Relaxed structures from a DFT study of C on Al's site at the I1 stacking fault on (0001) in AlN (P63mc)

They can include metastable forms and reference structures, such as a clean host or a free molecule. Learned potentials proposed many of the starting structures, and made any amorphous part.

A guest at one site (Al131CN132, charge +1), relaxed in r2SCAN:
264
Lattice="9.3213 -5.3817 0 0 10.7633 0 -1.5536 0.8969 27.4203" pbc="T T T"
N 4.662 -2.691 1.895
N 7.767 -2.69 1.893
N 0 0 1.894
N 3.108 0 1.894
N 6.216 0 1.895
N 1.554 2.692 1.894
N 4.662 2.692 1.893
N 7.767 2.691 1.895
N 0.001 5.383 1.894
N 3.108 5.383 1.895
N 6.214 5.381 1.894
N 1.554 8.072 1.893
Al 7.767 -4.484 2.481
Al 6.215 -1.793 2.485
Al 1.554 0.897 2.479
Al 4.663 0.898 2.481
Al 7.768 0.897 2.485
Al -0.001 3.589 2.481
Al 3.109 3.589 2.481
Al 6.215 3.588 2.485
Al 1.554 6.279 2.485
Al 4.661 6.279 2.485
Al 0 8.968 2.481
Al 3.108 8.968 2.481
N 7.766 -4.483 4.386
N 6.214 -1.793 4.394
N 1.554 0.897 4.385
N 4.663 0.899 4.386
N 7.768 0.897 4.392
N -0.002 3.589 4.386
N 3.11 3.589 4.386
N 6.215 3.588 4.394
N 1.554 6.278 4.394
N 4.661 6.279 4.392
N 0.001 8.967 4.386
N 3.107 8.967 4.386
Al 4.659 -2.691 4.976
Al 7.769 -2.691 4.976
Al 3.111 -0.001 4.962
Al 6.214 0.002 4.976
Al 1.554 2.695 4.962
Al 4.66 2.691 4.976
Al 7.77 2.691 4.976
Al -0.001 5.38 4.977
Al 3.109 5.38 4.976
Al 6.216 5.384 4.977
Al 1.554 8.074 4.976
Al -0.003 10.762 4.962
N 4.657 -2.689 6.887
N 7.771 -2.692 6.888
N 3.111 -0.002 6.865
N 6.212 0.004 6.887
N 1.554 2.695 6.865
N 4.658 2.689 6.888
N 7.773 2.692 6.887
N -0.001 5.378 6.887
N 3.109 5.378 6.887
N 6.218 5.385 6.887
N 1.554 8.077 6.888
N -0.003 10.762 6.865
Al 1.554 0.897 7.416
Al 7.777 -4.488 7.467
Al 3.106 -1.785 7.467
Al 6.215 -1.794 7.461
Al 4.653 0.894 7.467
Al 7.768 0.897 7.467
Al 0.008 3.583 7.467
Al 3.1 3.583 7.467
Al 6.215 3.588 7.461
Al 1.554 6.279 7.461
Al 4.661 6.279 7.467
Al 0.002 8.979 7.467
N 1.554 0.897 9.3
N 7.794 -4.491 9.389
N 3.101 -1.768 9.389
N 6.215 -1.794 9.366
N 4.635 0.89 9.389
N 7.768 0.897 9.379
N 0.019 3.569 9.389
N 3.089 3.569 9.389
N 6.214 3.588 9.366
N 1.554 6.279 9.366
N 4.661 6.279 9.379
N 0.007 8.996 9.389
Al 4.654 -2.68 9.947
Al 7.766 -2.689 9.948
Al 6.203 0.001 9.947
Al 4.664 2.693 9.948
Al 7.775 2.701 9.947
Al 0.006 5.371 9.947
Al 3.102 5.371 9.947
Al 6.227 5.383 9.947
Al 1.554 8.07 9.948
Al 0.055 0.032 9.953
Al 3.053 0.032 9.953
Al 1.554 2.628 9.953
N 4.624 -2.655 11.847
N 7.754 -2.682 11.845
N 6.166 0.015 11.847
N 4.675 2.699 11.845
N 7.805 2.727 11.847
N 0.012 5.332 11.847
N 3.096 5.332 11.847
N 6.264 5.397 11.847
N 1.554 8.057 11.845
N 0.262 0.152 11.929
N 2.846 0.152 11.929
N 1.554 2.389 11.929
Al 7.817 -4.452 12.445
Al 6.197 -1.783 12.438
Al 4.613 0.93 12.445
Al 7.768 0.897 12.426
Al -0.003 3.53 12.445
Al 3.111 3.53 12.445
Al 6.232 3.598 12.438
Al 1.554 6.259 12.438
Al 4.661 6.279 12.426
Al 0.053 8.996 12.445
Al 3.055 8.996 12.445
C 1.554 0.897 12.451
N 1.554 0.897 14.03
N 3.109 -1.787 14.331
N 6.217 -1.795 14.337
N 4.656 0.893 14.331
N 7.768 0.897 14.329
N 0.007 3.586 14.331
N 3.101 3.586 14.331
N 6.212 3.587 14.337
N 1.554 6.282 14.337
N 4.661 6.279 14.329
N 7.773 6.274 14.331
N -0.001 8.976 14.331
Al 6.214 -3.588 14.944
Al 1.554 -0.893 14.884
Al 4.667 -0.9 14.947
Al 7.769 -0.896 14.944
Al 0.003 1.793 14.884
Al 3.105 1.793 14.884
Al 6.215 1.793 14.944
Al 1.554 4.491 14.947
Al 4.661 4.486 14.944
Al 7.763 4.482 14.947
Al 0 7.176 14.944
Al 3.109 7.176 14.944
N 6.219 -3.589 16.832
N 1.554 -0.871 16.781
N 4.663 -0.898 16.831
N 7.772 -0.899 16.832
N 0.023 1.781 16.781
N 3.085 1.781 16.781
N 6.211 1.792 16.832
N 1.554 4.487 16.831
N 4.657 4.483 16.832
N 7.766 4.484 16.831
N 0.001 7.18 16.832
N 3.107 7.18 16.832
Al 7.776 -4.485 17.42
Al 3.104 -1.786 17.42
Al 6.217 -1.795 17.435
Al 1.554 0.897 17.437
Al 4.653 0.897 17.42
Al 7.768 0.897 17.436
Al 0.005 3.581 17.42
Al 3.103 3.581 17.42
Al 6.213 3.587 17.435
Al 1.554 6.281 17.435
Al 4.661 6.279 17.436
Al 0.004 8.977 17.42
N 7.775 -4.481 19.315
N 3.102 -1.79 19.315
N 6.214 -1.793 19.326
N 1.554 0.897 19.322
N 4.655 0.901 19.315
N 7.768 0.897 19.327
N 0.001 3.581 19.315
N 3.107 3.581 19.315
N 6.216 3.589 19.326
N 1.554 6.278 19.326
N 4.661 6.279 19.327
N 0.007 8.974 19.315
Al 6.217 -3.588 19.925
Al 1.554 -0.896 19.932
Al 4.658 -0.895 19.922
Al 7.77 -0.898 19.925
Al 0.001 1.794 19.932
Al 3.107 1.794 19.932
Al 6.213 1.794 19.925
Al 1.554 4.482 19.922
Al 4.66 4.483 19.925
Al 7.771 4.487 19.922
Al 0.001 7.178 19.925
Al 3.107 7.178 19.925
N 6.216 -3.588 21.821
N 1.554 -0.896 21.824
N 4.66 -0.896 21.819
N 7.77 -0.897 21.821
N 0.001 1.794 21.824
N 3.107 1.794 21.824
N 6.213 1.793 21.821
N 1.554 4.484 21.819
N 4.659 4.484 21.821
N 7.769 4.486 21.819
N 0 7.178 21.821
N 3.108 7.178 21.821
Al 7.768 -4.485 22.424
Al 3.108 -1.793 22.424
Al 6.215 -1.794 22.42
Al 1.554 0.897 22.427
Al 4.661 0.897 22.424
Al 7.768 0.897 22.42
Al 0.001 3.588 22.424
Al 3.107 3.588 22.424
Al 6.215 3.588 22.42
Al 1.554 6.279 22.42
Al 4.661 6.279 22.42
Al 0 8.97 22.424
N 7.768 -4.485 24.321
N 3.108 -1.793 24.321
N 6.215 -1.793 24.319
N 1.554 0.897 24.323
N 4.661 0.897 24.321
N 7.768 0.897 24.319
N 0.001 3.588 24.321
N 3.107 3.588 24.321
N 6.215 3.588 24.319
N 1.554 6.279 24.319
N 4.661 6.279 24.319
N 0 8.97 24.321
Al 6.214 -3.587 24.917
Al 1.554 -0.897 24.919
Al 4.661 -0.897 24.918
Al 7.768 -0.896 24.917
Al 0 1.794 24.919
Al 3.108 1.794 24.919
Al 6.215 1.794 24.917
Al 1.554 4.486 24.918
Al 4.662 4.485 24.916
Al 7.768 4.485 24.918
Al 0.001 7.175 24.916
Al 3.108 7.176 24.917
N 6.214 -3.587 26.818
N 1.554 -0.897 26.819
N 4.661 -0.897 26.818
N 7.768 -0.896 26.818
N 0 1.794 26.819
N 3.108 1.794 26.819
N 6.215 1.794 26.818
N 1.554 4.486 26.819
N 4.662 4.485 26.817
N 7.768 4.485 26.819
N 0.001 7.175 26.817
N 3.108 7.176 26.818
Al 3.108 -1.794 27.411
Al 6.214 -1.793 27.41
Al -1.554 0.897 27.41
Al 1.554 0.897 27.411
Al 4.662 0.897 27.411
Al 0 3.589 27.41
Al 3.108 3.589 27.41
Al 6.214 3.588 27.411
Al -1.553 6.28 27.411
Al 1.554 6.28 27.411
Al 4.661 6.279 27.411
Al 0 8.969 27.41

A guest at one site (Al131CN132, charge +1), relaxed in r2SCAN:
264
Lattice="9.3213 -5.3817 0 0 10.7633 0 -1.5536 0.8969 27.4203" pbc="T T T"
N 4.661 -2.691 1.888
N 7.768 -2.691 1.888
N 0.001 -0.001 1.889
N 3.108 -0.001 1.889
N 6.215 -0.001 1.888
N 1.555 2.691 1.889
N 4.662 2.691 1.888
N 7.768 2.69 1.888
N 0.001 5.382 1.888
N 3.108 5.381 1.888
N 6.215 5.381 1.888
N 1.554 8.072 1.888
Al 7.768 -4.485 2.48
Al 3.108 -1.795 2.481
Al 6.214 -1.794 2.481
Al 1.554 0.896 2.48
Al 4.662 0.897 2.481
Al 7.768 0.896 2.48
Al 0 3.588 2.48
Al 3.108 3.588 2.481
Al 6.215 3.587 2.481
Al 1.554 6.278 2.481
Al 4.661 6.278 2.48
Al 0 8.968 2.481
N 7.768 -4.485 4.383
N 3.107 -1.795 4.384
N 6.214 -1.794 4.385
N 1.554 0.897 4.383
N 4.661 0.897 4.384
N 7.768 0.896 4.384
N 0.001 3.587 4.383
N 3.109 3.588 4.385
N 6.215 3.587 4.384
N 1.555 6.278 4.384
N 4.661 6.279 4.384
N 0.001 8.968 4.385
Al 4.66 -2.691 4.973
Al 7.768 -2.691 4.97
Al 0.001 -0.001 4.97
Al 3.108 -0.001 4.971
Al 6.214 0 4.973
Al 1.555 2.691 4.97
Al 4.662 2.69 4.973
Al 7.768 2.69 4.973
Al 0.001 5.381 4.971
Al 3.108 5.382 4.973
Al 6.215 5.381 4.971
Al 1.555 8.071 4.973
N 4.659 -2.691 6.88
N 7.767 -2.691 6.876
N 3.107 0 6.876
N 6.214 0.001 6.88
N 1.555 2.691 6.876
N 4.663 2.691 6.88
N 7.768 2.689 6.88
N 0.001 5.381 6.876
N 3.109 5.383 6.88
N 6.215 5.382 6.876
N 1.555 8.07 6.88
N 0.001 10.762 6.876
Al 7.769 -4.485 7.458
Al 3.106 -1.791 7.464
Al 6.214 -1.794 7.46
Al 1.554 0.897 7.458
Al 4.658 0.896 7.464
Al 7.77 0.894 7.464
Al 0.001 3.587 7.458
Al 3.109 3.588 7.46
Al 6.216 3.59 7.464
Al 1.552 6.275 7.464
Al 4.664 6.278 7.464
Al 0.001 8.968 7.46
N 7.772 -4.483 9.365
N 3.103 -1.787 9.375
N 6.213 -1.793 9.367
N 1.55 0.899 9.365
N 4.652 0.897 9.375
N 7.772 0.889 9.375
N 0.001 3.583 9.365
N 3.11 3.589 9.367
N 6.22 3.595 9.375
N 1.55 6.27 9.375
N 4.67 6.279 9.375
N 0.001 8.967 9.367
Al 4.657 -2.687 9.948
Al 7.766 -2.69 9.94
Al 6.209 0.001 9.948
Al 1.556 2.692 9.94
Al 4.666 2.695 9.948
Al 7.77 2.684 9.948
Al 3.114 5.383 9.948
Al 1.552 8.066 9.948
Al 0.001 10.76 9.94
Al 3.094 0.007 9.963
Al 0.001 5.366 9.963
Al 6.228 5.389 9.963
N 4.648 -2.679 11.852
N 7.761 -2.687 11.852
N 3.067 0.023 11.893
N 6.197 0.005 11.852
N 1.561 2.695 11.852
N 4.674 2.703 11.852
N 7.773 2.673 11.852
N 0.001 5.334 11.893
N 3.125 5.386 11.852
N 6.255 5.405 11.893
N 1.55 8.054 11.852
N 0.001 10.755 11.852
Al 6.2 -1.786 12.425
Al 4.646 0.911 12.437
Al 7.763 0.876 12.437
Al 3.122 3.596 12.425
Al 6.235 3.593 12.437
Al 1.559 6.258 12.437
Al 4.676 6.293 12.437
Al 0.001 8.952 12.425
Al 3.088 8.975 12.437
Al 7.82 -4.456 12.453
Al 1.503 0.926 12.453
Al 0.001 3.528 12.453
N 6.198 -1.785 14.336
N 3.124 3.597 14.336
N 0.001 8.95 14.336
N 8.023 -4.338 14.448
N 3.065 -1.762 14.351
N 7.775 0.844 14.351
N 4.612 0.917 14.351
N 1.3 1.043 14.448
N 0.001 3.293 14.448
N 6.257 3.62 14.351
N 1.547 6.225 14.351
N 4.711 6.299 14.351
Al 4.639 -0.885 14.949
Al 6.215 1.793 14.948
Al 4.684 4.497 14.949
Al 0.001 7.149 14.949
Al 3.108 7.175 14.948
Al 6.261 -3.546 14.965
Al 7.755 -0.959 14.965
C 0.001 1.793 14.966
Al 3.061 1.836 14.965
Al 1.567 4.423 14.965
Al 7.828 4.503 14.965
Al 1.494 9.885 14.965
N 0.001 1.793 16.535
N 6.217 -3.579 16.838
N 4.656 -0.894 16.838
N 7.762 -0.904 16.838
N 3.105 1.803 16.838
N 6.215 1.793 16.835
N 1.561 4.478 16.838
N 4.667 4.487 16.838
N 7.777 4.482 16.838
N 0.001 7.169 16.838
N 3.108 7.175 16.835
N 1.545 9.863 16.838
Al 7.771 -4.484 17.369
Al 6.205 -1.788 17.445
Al 1.552 0.898 17.369
Al 4.661 0.898 17.435
Al 7.767 0.895 17.435
Al 0.001 3.584 17.369
Al 3.118 3.593 17.445
Al 6.217 3.587 17.435
Al 1.555 6.277 17.435
Al 4.662 6.28 17.435
Al 0.001 8.957 17.445
Al 3.106 8.969 17.435
N 7.79 -4.473 19.269
N 3.104 -1.792 19.324
N 6.211 -1.792 19.327
N 1.532 0.909 19.269
N 4.657 0.898 19.324
N 7.769 0.892 19.324
N 0.001 3.562 19.269
N 3.112 3.59 19.327
N 6.218 3.59 19.324
N 1.554 6.274 19.324
N 4.665 6.28 19.324
N 0.001 8.965 19.327
Al 6.224 -3.588 19.912
Al 1.55 -0.89 19.912
Al 4.658 -0.896 19.93
Al 7.773 -0.905 19.912
Al 0.001 1.793 19.925
Al 3.099 1.794 19.912
Al 6.215 1.793 19.928
Al 1.55 4.477 19.912
Al 4.665 4.486 19.93
Al 7.773 4.492 19.912
Al 0.001 7.171 19.93
Al 3.108 7.175 19.928
N 6.221 -3.592 21.807
N 1.554 -0.89 21.807
N 4.662 -0.898 21.819
N 7.775 -0.901 21.807
N 0.001 1.793 21.811
N 3.101 1.79 21.807
N 6.215 1.793 21.819
N 1.548 4.48 21.807
N 4.661 4.484 21.819
N 7.769 4.492 21.807
N 0.001 7.176 21.819
N 3.108 7.175 21.819
Al 7.769 -4.485 22.422
Al 3.106 -1.793 22.417
Al 6.218 -1.796 22.413
Al 1.553 0.897 22.422
Al 4.659 0.897 22.417
Al 7.769 0.894 22.417
Al 0.001 3.586 22.422
Al 3.105 3.585 22.413
Al 6.217 3.589 22.417
Al 1.554 6.276 22.417
Al 4.664 6.279 22.417
Al 0.001 8.973 22.413
N 7.769 -4.485 24.315
N 3.106 -1.794 24.312
N 6.216 -1.795 24.31
N 1.553 0.897 24.315
N 4.66 0.898 24.312
N 7.768 0.894 24.312
N 0.001 3.586 24.315
N 3.107 3.587 24.31
N 6.217 3.588 24.312
N 1.554 6.276 24.312
N 4.663 6.279 24.312
N 0.001 8.97 24.31
Al 6.215 -3.588 24.915
Al 1.553 -0.898 24.915
Al 4.661 -0.897 24.911
Al 7.768 -0.898 24.915
Al 0.001 1.793 24.918
Al 3.108 1.794 24.915
Al 6.215 1.793 24.912
Al 1.555 4.484 24.915
Al 4.661 4.484 24.911
Al 7.769 4.484 24.915
Al 0.001 7.175 24.911
Al 3.108 7.175 24.912
N 6.215 -3.588 26.812
N 1.554 -0.897 26.812
N 4.662 -0.898 26.809
N 7.768 -0.898 26.812
N 0.001 1.793 26.814
N 3.108 1.794 26.812
N 6.215 1.793 26.81
N 1.554 4.484 26.812
N 4.661 4.484 26.81
N 7.769 4.484 26.812
N 0.001 7.175 26.81
N 3.108 7.175 26.81
Al 3.108 -1.794 27.407
Al 6.214 -1.794 27.408
Al -1.553 0.896 27.409
Al 1.555 0.896 27.409
Al 4.662 0.896 27.407
Al 0.001 3.588 27.409
Al 3.108 3.588 27.408
Al 6.215 3.587 27.407
Al -1.553 6.279 27.407
Al 1.554 6.278 27.407
Al 4.661 6.278 27.407
Al 0.001 8.969 27.408

A guest at one site (Al131CN132, charge +1), relaxed in r2SCAN:
264
Lattice="9.3213 -5.3817 0 0 10.7633 0 -1.5536 0.8969 27.4203" pbc="T T T"
N 4.661 -2.691 1.902
N 7.766 -2.693 1.896
N 3.109 -0.001 1.896
N 6.215 0 1.904
N 1.554 2.691 1.895
N 4.663 2.689 1.896
N 7.768 2.691 1.902
N 0 5.384 1.896
N 3.107 5.384 1.896
N 6.214 5.381 1.904
N 1.554 8.073 1.904
N -0.002 10.762 1.896
Al 7.769 -4.484 2.485
Al 3.108 -1.792 2.486
Al 6.215 -1.796 2.486
Al 1.554 0.893 2.472
Al 4.66 0.897 2.485
Al 7.77 0.897 2.486
Al -0.003 3.589 2.472
Al 3.11 3.589 2.472
Al 6.213 3.586 2.486
Al 1.554 6.277 2.485
Al 4.659 6.279 2.486
Al -0.001 8.971 2.486
N 7.771 -4.483 4.398
N 3.109 -1.79 4.397
N 6.217 -1.798 4.397
N 1.554 0.893 4.376
N 4.658 0.899 4.398
N 7.772 0.896 4.397
N -0.003 3.589 4.376
N 3.11 3.589 4.376
N 6.211 3.584 4.397
N 1.554 6.275 4.398
N 4.656 6.278 4.397
N -0.001 8.974 4.397
Al 1.554 2.691 4.929
Al 4.661 -2.691 4.977
Al 7.776 -2.688 4.977
Al 0.007 0.005 4.977
Al 3.1 0.005 4.977
Al 6.215 -0.001 4.97
Al 4.652 2.694 4.977
Al 7.768 2.691 4.977
Al 0.001 5.373 4.977
Al 3.106 5.373 4.977
Al 6.214 5.381 4.97
Al 1.554 8.073 4.97
N 1.554 2.691 6.816
N 4.661 -2.691 6.889
N 7.794 -2.684 6.899
N 0.019 0.019 6.899
N 3.089 0.019 6.899
N 6.216 -0.001 6.875
N 4.635 2.697 6.899
N 7.768 2.691 6.889
N 0.007 5.356 6.899
N 3.1 5.356 6.899
N 6.213 5.381 6.875
N 1.554 8.074 6.875
Al 3.102 -1.783 7.457
Al 6.227 -1.795 7.457
Al 4.665 0.894 7.455
Al 7.775 0.887 7.457
Al 1.554 0.957 7.465
Al 0.053 3.557 7.465
Al 3.055 3.557 7.465
Al 6.202 3.586 7.457
Al 1.554 6.284 7.455
Al 4.653 6.268 7.457
Al 7.763 6.276 7.455
Al 0.005 8.981 7.457
N 6.265 -1.811 9.358
N 3.096 -1.742 9.358
N 4.68 0.885 9.35
N 7.808 0.861 9.358
N 1.554 1.197 9.444
N 0.26 3.438 9.444
N 2.847 3.438 9.444
N 6.164 3.571 9.358
N 4.621 6.243 9.358
N 1.554 6.301 9.35
N 7.748 6.267 9.35
N 0.011 9.022 9.358
Al 4.661 -2.691 9.936
Al 6.236 -0.013 9.949
Al 7.768 2.691 9.936
Al 6.193 5.369 9.949
Al 1.554 8.097 9.949
Al 7.814 -2.733 9.956
Al -0.013 0.061 9.956
Al 3.12 0.061 9.956
Al 4.615 2.649 9.956
C 1.554 2.691 9.969
Al 0.059 5.362 9.956
Al 3.048 5.362 9.956
N 1.554 2.691 11.534
N 4.661 -2.691 11.826
N 7.771 -2.7 11.83
N -0.006 0.008 11.83
N 3.114 0.008 11.83
N 6.221 -0.004 11.837
N 4.657 2.681 11.83
N 7.768 2.691 11.826
N 0.01 5.383 11.83
N 3.097 5.383 11.83
N 6.208 5.378 11.837
N 1.554 8.08 11.837
Al 3.111 -1.791 12.43
Al 6.215 -1.799 12.43
Al 1.554 0.896 12.363
Al 4.671 0.891 12.442
Al 7.772 0.898 12.43
Al 0 3.588 12.363
Al 3.108 3.588 12.363
Al 6.213 3.583 12.43
Al 1.554 6.29 12.442
Al 4.656 6.28 12.43
Al 7.758 6.273 12.442
Al -0.003 8.972 12.43
N 3.11 -1.787 14.33
N 6.219 -1.8 14.33
N 1.554 0.922 14.272
N 4.666 0.894 14.336
N 7.775 0.896 14.33
N 0.022 3.575 14.272
N 3.086 3.575 14.272
N 6.21 3.582 14.33
N 1.554 6.284 14.336
N 4.653 6.277 14.33
N 7.763 6.276 14.336
N -0.003 8.976 14.33
Al 1.554 -0.883 14.926
Al 4.667 -0.899 14.949
Al 7.78 -0.904 14.926
Al 0 1.794 14.926
Al 3.107 1.794 14.926
Al 6.219 1.79 14.949
Al 1.554 4.485 14.926
Al 4.648 4.478 14.926
Al 7.762 4.483 14.949
Al 0.001 7.182 14.949
Al 3.106 7.182 14.949
Al 6.21 7.171 14.949
N 1.554 -0.887 16.822
N 4.664 -0.897 16.838
N 7.776 -0.902 16.822
N 0.002 1.795 16.82
N 3.105 1.795 16.82
N 6.216 1.792 16.838
N 1.554 4.482 16.82
N 4.652 4.48 16.822
N 7.765 4.484 16.838
N 0.001 7.178 16.838
N 3.106 7.178 16.838
N 6.212 7.173 16.838
Al 7.769 -4.484 17.434
Al 3.106 -1.79 17.435
Al 6.218 -1.795 17.435
Al 1.554 0.901 17.435
Al 4.659 0.898 17.434
Al 7.771 0.894 17.435
Al 0.004 3.586 17.435
Al 3.104 3.586 17.435
Al 6.21 3.587 17.435
Al 1.554 6.277 17.434
Al 4.658 6.275 17.435
Al 0.001 8.973 17.435
N 7.77 -4.484 19.33
N 3.106 -1.793 19.33
N 6.216 -1.793 19.331
N 1.554 0.898 19.329
N 4.659 0.898 19.33
N 7.768 0.895 19.331
N 0.001 3.587 19.33
N 3.106 3.587 19.329
N 6.212 3.588 19.33
N 1.554 6.276 19.33
N 4.66 6.277 19.33
N 0.002 8.971 19.33
Al 6.215 -3.588 19.93
Al 1.554 -0.896 19.933
Al 4.661 -0.897 19.93
Al 7.769 -0.898 19.933
Al 0 1.794 19.933
Al 3.107 1.794 19.933
Al 6.214 1.794 19.93
Al 1.554 4.484 19.933
Al 4.66 4.484 19.933
Al 7.768 4.485 19.93
Al 0 7.175 19.93
Al 3.107 7.175 19.93
N 6.214 -3.588 21.829
N 1.554 -0.896 21.83
N 4.661 -0.897 21.828
N 7.768 -0.897 21.831
N 0 1.794 21.831
N 3.107 1.794 21.831
N 6.214 1.794 21.828
N 1.554 4.484 21.831
N 4.66 4.484 21.83
N 7.767 4.485 21.828
N 0 7.176 21.829
N 3.107 7.176 21.828
Al 7.767 -4.485 22.426
Al 3.107 -1.794 22.426
Al 6.214 -1.794 22.426
Al 1.554 0.897 22.428
Al 4.661 0.897 22.426
Al 7.768 0.897 22.426
Al 0 3.588 22.428
Al 3.107 3.588 22.428
Al 6.214 3.587 22.426
Al 1.554 6.279 22.426
Al 4.66 6.279 22.426
Al 0 8.97 22.426
N 7.768 -4.485 24.328
N 3.107 -1.794 24.327
N 6.214 -1.794 24.327
N 1.554 0.897 24.329
N 4.661 0.897 24.327
N 7.768 0.897 24.327
N 0 3.588 24.329
N 3.107 3.588 24.329
N 6.214 3.588 24.327
N 1.554 6.279 24.328
N 4.66 6.278 24.327
N 0 8.97 24.327
Al 6.214 -3.588 24.919
Al 1.553 -0.898 24.92
Al 4.66 -0.897 24.92
Al 7.767 -0.897 24.92
Al 0 1.793 24.92
Al 3.108 1.793 24.92
Al 6.214 1.794 24.92
Al 1.554 4.485 24.92
Al 4.661 4.485 24.92
Al 7.768 4.484 24.92
Al 0 7.176 24.919
Al 3.108 7.176 24.92
N 4.66 -0.896 26.824
N 7.767 -0.897 26.824
N 0 1.793 26.824
N 3.108 1.793 26.823
N 6.213 1.794 26.824
N 1.554 4.485 26.824
N 4.662 4.485 26.825
N 7.768 4.484 26.824
N 0 7.177 26.823
N 3.108 7.176 26.824
N 6.213 7.175 26.823
N 1.553 9.865 26.825
Al 3.107 -1.794 27.414
Al 6.213 -1.795 27.41
Al 1.555 0.896 27.411
Al 4.661 0.897 27.415
Al 0 3.588 27.409
Al 3.109 3.587 27.411
Al 6.214 3.588 27.414
Al -1.554 6.28 27.41
Al 1.554 6.28 27.411
Al 4.661 6.278 27.415
Al 7.766 6.278 27.411
Al 0 8.969 27.415
